Relaxed structures: F-43m GaAs(100) on P-421m BaTe3(001)

4 cells of GaAs(100) on 1 of BaTe3(001), with [01-1] along [100]; the film is strained by −0.2% and −0.2% in the plane and +0.3% along its normal. The learned potential PET-MAD placed the film on the substrate, for up to three pairs of terminations. DFT then relaxed up to 6 Å on each side of the interface, with the rest of the substrate held and the rest of the film rigid, and the same atoms of each slab alone.

The interface (32 As, 10 Ba, 32 Ga and 30 Te atoms), relaxed in r2SCAN+rVV10:
104
Lattice="7.9709 0 0 0 7.9709 0 0 0 60.48" pbc="T T F"
Te 6.367 2.402 7.6
Te 1.576 5.581 7.601
Te 7.957 3.99 9.251
Ba 7.967 0.017 9.685
Ba 3.975 4.002 9.686
Te 3.991 0.011 10.456
Te 2.314 1.675 11.949
Te 5.655 6.306 11.948
Te 6.323 2.346 11.992
Te 1.638 5.632 11.991
Te 0 3.985 13.615
Ba 0 0 14.153
Ba 3.985 3.985 14.153
Te 3.985 0 14.69
Te 2.385 1.601 16.35
Te 5.586 6.37 16.35
Te 6.37 2.385 16.382
Te 1.601 5.586 16.382
Te 0 3.985 18.042
Ba 0 0 18.579
Ba 3.985 3.985 18.579
Te 3.985 0 19.116
Te 2.385 1.601 20.776
Te 6.37 2.385 20.808
Te 1.601 5.586 20.808
Te 5.586 6.37 20.776
Te 0 3.985 22.468
Ba 0 0 23.005
Ba 3.985 3.985 23.005
Te 3.985 0 23.543
Te 1.652 5.628 25.132
Te 5.664 6.364 25.108
Te 2.402 1.574 25.248
Te 6.411 2.328 25.381
Te 0.177 3.971 26.845
Ba 3.974 4.375 27.337
Ba 0.016 7.562 27.527
Te 4.397 1.173 28.411
As 2.051 5.574 29.607
Te 1.928 1.504 29.794
Te 6.077 5.57 29.755
As 6.42 1.499 29.987
Ga 2.074 3.836 31.232
Ga 2.091 7.247 31.305
Ga 6.121 3.524 31.355
Ga 6.078 7.533 31.446
As 4.066 3.53 32.69
As 0.15 3.514 32.751
As 0.139 7.468 32.79
As 4.05 7.51 32.773
Ga 0.135 1.513 34.171
Ga 4.067 1.551 34.154
Ga 0.119 5.488 34.203
Ga 4.109 5.496 34.159
As 2.105 1.527 35.606
As 6.084 1.527 35.569
As 2.121 5.499 35.6
As 6.089 5.5 35.598
Ga 2.107 3.513 37.013
Ga 6.093 3.513 37.013
Ga 2.107 7.499 37.013
Ga 6.093 7.499 37.013
As 0.114 3.513 38.429
As 4.1 3.513 38.429
As 0.114 7.499 38.429
As 4.1 7.499 38.429
Ga 0.114 1.52 39.845
Ga 4.1 1.52 39.845
Ga 0.114 5.506 39.845
Ga 4.1 5.506 39.845
As 2.107 1.52 41.261
As 6.093 1.52 41.261
As 2.107 5.506 41.261
As 6.093 5.506 41.261
Ga 2.107 3.513 42.678
Ga 6.093 3.513 42.678
Ga 2.107 7.499 42.678
Ga 6.093 7.499 42.678
As 0.114 3.513 44.094
As 4.1 3.513 44.094
As 0.114 7.499 44.094
As 4.1 7.499 44.094
Ga 0.114 1.52 45.51
Ga 4.1 1.52 45.51
Ga 0.114 5.506 45.51
Ga 4.1 5.506 45.51
As 2.107 1.52 46.926
As 6.093 1.52 46.926
As 2.107 5.506 46.926
As 6.093 5.506 46.926
Ga 2.107 3.535 48.344
Ga 6.093 3.492 48.345
Ga 2.107 7.477 48.345
Ga 6.092 7.521 48.344
As 0.116 3.51 49.781
As 4.099 3.513 49.782
As 0.114 7.498 49.782
As 4.101 7.495 49.781
Ga 0.611 1.518 51.114
Ga 3.6 1.518 51.106
Ga 4.596 5.503 51.114
Ga 7.586 5.503 51.106
As 2.11 1.501 52.9
As 6.095 5.486 52.9

The strained slab of F-43m GaAs(100) alone (32 As and 32 Ga atoms), relaxed in r2SCAN+rVV10:
64
Lattice="7.9709 0 0 0 7.9709 0 0 0 38.4" pbc="T T F"
As 6.008 1.517 7.54
As 2.05 5.503 7.539
Ga 6.111 0.038 9.326
Ga 6.112 2.995 9.327
Ga 2.128 4.024 9.326
Ga 2.129 6.98 9.327
As 0.135 3.499 10.671
As 4.119 3.518 10.673
As 0.134 7.503 10.671
As 4.12 7.485 10.674
Ga 0.148 1.516 12.119
Ga 4.096 1.516 12.103
Ga 0.109 5.501 12.101
Ga 4.132 5.501 12.12
As 2.126 1.514 13.54
As 6.104 1.514 13.525
As 2.117 5.5 13.525
As 6.111 5.5 13.54
Ga 2.123 3.507 14.949
Ga 6.109 3.507 14.949
Ga 2.123 7.492 14.949
Ga 6.109 7.492 14.949
As 0.13 3.507 16.366
As 4.116 3.507 16.366
As 0.13 7.492 16.366
As 4.116 7.492 16.366
Ga 0.13 1.514 17.782
Ga 4.116 1.514 17.782
Ga 0.13 5.499 17.782
Ga 4.116 5.499 17.782
As 2.123 1.514 19.198
As 6.109 1.514 19.198
As 2.123 5.499 19.198
As 6.109 5.499 19.198
Ga 2.123 3.507 20.614
Ga 6.109 3.507 20.614
Ga 2.123 7.492 20.614
Ga 6.109 7.492 20.614
As 0.13 3.507 22.03
As 4.116 3.507 22.03
As 0.13 7.492 22.03
As 4.116 7.492 22.03
Ga 0.13 1.514 23.447
Ga 4.116 1.514 23.447
Ga 0.13 5.499 23.447
Ga 4.116 5.499 23.447
As 2.123 1.514 24.863
As 6.109 1.514 24.863
As 2.123 5.499 24.863
As 6.109 5.499 24.863
Ga 2.123 3.529 26.281
Ga 6.109 3.485 26.282
Ga 2.123 7.471 26.282
Ga 6.108 7.514 26.281
As 0.132 3.503 27.718
As 4.115 3.506 27.718
As 0.13 7.492 27.718
As 4.117 7.489 27.718
Ga 3.616 1.511 29.043
Ga 7.601 5.497 29.043
Ga 0.627 1.511 29.05
Ga 4.612 5.497 29.05
As 2.126 1.494 30.837
As 6.111 5.48 30.837

The interface (32 As, 10 Ba, 32 Ga and 30 Te atoms), relaxed in r2SCAN+rVV10:
104
Lattice="7.9709 0 0 0 7.9709 0 0 0 57.6" pbc="T T F"
Te 6.367 2.402 6.611
Te 1.576 5.581 6.612
Te 7.957 3.99 8.262
Ba 7.967 0.017 8.697
Ba 3.975 4.002 8.697
Te 3.991 0.011 9.467
Te 2.314 1.675 10.96
Te 6.323 2.346 11.003
Te 1.638 5.632 11.002
Te 5.655 6.306 10.959
Te 0 3.985 12.627
Ba 0 0 13.164
Ba 3.985 3.985 13.164
Te 3.985 0 13.701
Te 2.385 1.601 15.361
Te 6.37 2.385 15.393
Te 1.601 5.586 15.393
Te 5.586 6.37 15.361
Te 0 3.985 17.053
Ba 0 0 17.59
Ba 3.985 3.985 17.59
Te 3.985 0 18.128
Te 2.385 1.601 19.788
Te 6.37 2.385 19.819
Te 1.601 5.586 19.819
Te 5.586 6.37 19.788
Te 0 3.985 21.479
Ba 0 0 22.017
Ba 3.985 3.985 22.017
Te 3.985 0 22.554
Te 6.556 2.56 24.109
Te 5.686 6.334 24.09
Te 2.401 1.59 24.212
Te 1.755 5.713 25.211
Ba 7.689 0.278 26.274
Ba 4.436 3.963 26.316
Te 0.706 3.835 27.011
Te 4.286 0.693 27.3
Te 5.903 5.994 28.859
Te 1.218 1.17 29.551
Ga 1.375 4.161 29.596
Ga 5.085 0.388 29.676
As 3.446 4.491 30.825
As 7.268 4.788 30.816
As 7.06 0.827 31.109
As 3.175 0.619 31.241
Ga 3.041 6.37 32.336
Ga 6.959 2.878 32.41
Ga 7.192 6.665 32.398
Ga 3.048 2.779 32.47
As 5.097 6.665 33.734
As 1.021 2.722 33.82
As 5.037 2.708 33.887
As 1.145 6.646 33.866
Ga 1.091 0.714 35.237
Ga 5.084 0.663 35.231
Ga 1.087 4.668 35.275
Ga 5.085 4.722 35.252
As 3.086 0.7 36.67
As 7.071 0.7 36.67
As 3.086 4.686 36.67
As 7.071 4.686 36.67
Ga 3.086 2.693 38.086
Ga 7.071 2.693 38.086
Ga 3.086 6.678 38.086
Ga 7.071 6.678 38.086
As 1.093 2.693 39.502
As 5.079 2.693 39.502
As 1.093 6.678 39.502
As 5.079 6.678 39.502
Ga 1.093 0.7 40.919
Ga 5.079 0.7 40.919
Ga 1.093 4.686 40.919
Ga 5.079 4.686 40.919
As 3.086 0.7 42.335
As 7.071 0.7 42.335
As 3.086 4.686 42.335
As 7.071 4.686 42.335
Ga 3.086 2.693 43.751
Ga 7.071 2.693 43.751
Ga 3.086 6.678 43.751
Ga 7.071 6.678 43.751
As 1.093 2.693 45.167
As 5.079 2.693 45.167
As 1.093 6.678 45.167
As 5.079 6.678 45.167
Ga 1.093 0.7 46.584
Ga 5.079 0.7 46.584
Ga 1.093 4.686 46.584
Ga 5.079 4.686 46.584
As 3.084 0.698 47.993
As 7.074 0.696 47.993
As 3.088 4.681 47.993
As 7.069 4.684 47.993
Ga 3.083 2.689 49.443
Ga 7.07 2.69 49.44
Ga 3.084 6.676 49.44
Ga 7.068 6.675 49.443
As 5.078 2.397 50.948
As 1.093 6.382 50.948
Ga 1.094 0.699 51.039
As 1.091 2.986 50.954
Ga 5.079 4.685 51.039
As 5.077 6.971 50.954

The strained slab of F-43m GaAs(100) alone (32 As and 32 Ga atoms), relaxed in r2SCAN+rVV10:
64
Lattice="7.9709 0 0 0 7.9709 0 0 0 33.6" pbc="T T F"
Ga 5.091 0.669 6.609
Ga 1.106 4.655 6.61
As 2.792 0.67 6.753
As 7.391 0.67 6.753
As 3.405 4.655 6.753
As 6.777 4.655 6.753
Ga 3.098 2.663 8.276
Ga 7.084 2.662 8.276
Ga 3.099 6.648 8.276
Ga 7.084 6.648 8.276
As 1.106 2.667 9.72
As 5.091 2.656 9.719
As 1.106 6.641 9.719
As 5.091 6.652 9.72
Ga 1.106 0.668 11.134
Ga 5.092 0.668 11.141
Ga 1.106 4.654 11.14
Ga 5.092 4.654 11.134
As 3.099 0.666 12.557
As 7.084 0.666 12.557
As 3.099 4.651 12.557
As 7.084 4.651 12.557
Ga 3.099 2.659 13.973
Ga 7.084 2.659 13.973
Ga 3.099 6.644 13.973
Ga 7.084 6.644 13.973
As 1.106 2.659 15.389
As 5.092 2.659 15.389
As 1.106 6.644 15.389
As 5.092 6.644 15.389
Ga 1.106 0.666 16.805
Ga 5.092 0.666 16.805
Ga 1.106 4.651 16.805
Ga 5.092 4.651 16.805
As 3.099 0.666 18.222
As 7.084 0.666 18.222
As 3.099 4.651 18.222
As 7.084 4.651 18.222
Ga 3.099 2.659 19.638
Ga 7.084 2.659 19.638
Ga 3.099 6.644 19.638
Ga 7.084 6.644 19.638
As 1.106 2.659 21.054
As 5.092 2.659 21.054
As 1.106 6.644 21.054
As 5.092 6.644 21.054
Ga 1.106 0.666 22.47
Ga 5.092 0.666 22.47
Ga 1.106 4.651 22.47
Ga 5.092 4.651 22.47
As 3.097 0.664 23.879
As 7.087 0.661 23.88
As 3.102 4.647 23.88
As 7.082 4.649 23.879
Ga 3.096 2.655 25.33
Ga 7.083 2.656 25.326
Ga 3.097 6.641 25.326
Ga 7.081 6.641 25.33
As 5.091 2.362 26.835
As 1.105 2.951 26.84
As 1.106 6.348 26.835
As 5.09 6.937 26.84
Ga 1.107 0.665 26.925
Ga 5.092 4.65 26.925
